Relaxed point defects in GeTeMg2Li2 (R-3m)

Each is one defect in a periodic cell, named by the atoms that it adds and removes. Nearby atoms may have rearranged, and its site needn't be the most stable one. Unless it was free, the lattice is the bulk crystal's, which may come from another functional.

One Te vacancy (Ge10Li20Mg20Te9), relaxed in r2SCAN+rVV10:
59
Lattice="6.7404 -1.2972 -7.5468 -2.2468 11.6747 0 0 10.3775 15.0936" pbc="T T T"
Li 4.481 2.591 -4.842
Li 4.503 10.38 -4.847
Te 6.734 1.296 -3.772
Te 4.494 5.189 -3.773
Te 2.254 9.082 -3.774
Li 2.242 3.89 -2.708
Li 4.506 7.786 -2.705
Li 2.237 11.672 -2.7
Mg 2.242 1.294 -0.84
Mg -0.002 5.192 -0.845
Mg 4.491 5.18 -0.836
Mg 2.265 9.089 -0.834
Mg 4.494 12.951 -0.83
Ge 2.241 3.888 0.005
Ge 0.006 7.787 -0.005
Ge 4.494 7.787 0.018
Ge 2.253 11.671 0.02
Ge 4.494 15.56 0.001
Mg -0.018 2.586 0.834
Mg 2.249 6.483 0.845
Mg 0.005 10.38 0.84
Mg 2.243 14.261 0.847
Mg 4.498 10.374 0.956
Li 2.25 3.887 2.708
Li 0.005 7.785 2.708
Li 4.495 7.846 2.723
Li 2.307 11.64 2.726
Li 4.486 15.575 2.709
Te 2.271 6.512 3.773
Te 6.727 6.52 3.769
Te 0.037 10.381 3.775
Te 2.26 14.235 3.777
Li 0.005 5.191 4.843
Li 2.301 9.11 4.826
Li 4.492 12.909 4.824
Li -0.004 12.969 4.846
Li 2.255 16.855 4.838
Mg 4.489 10.381 6.59
Mg 2.244 6.489 6.703
Mg -0.011 10.384 6.713
Mg 2.25 14.274 6.709
Mg 4.498 18.168 6.7
Ge 2.248 9.084 7.526
Ge 6.735 9.084 7.526
Ge 4.493 12.968 7.528
Ge 2.247 16.87 7.546
Ge -0.001 12.968 7.567
Mg -0.003 7.778 8.384
Mg 2.258 11.669 8.381
Mg 0.002 15.563 8.391
Mg 4.496 15.575 8.382
Mg 2.246 19.479 8.377
Li 2.251 9.083 10.248
Li -0.054 12.942 10.268
Li 2.241 16.861 10.251
Te 2.21 11.672 11.318
Te -0.024 15.541 11.321
Li -0.06 10.413 12.368
Li -0.004 18.165 12.385
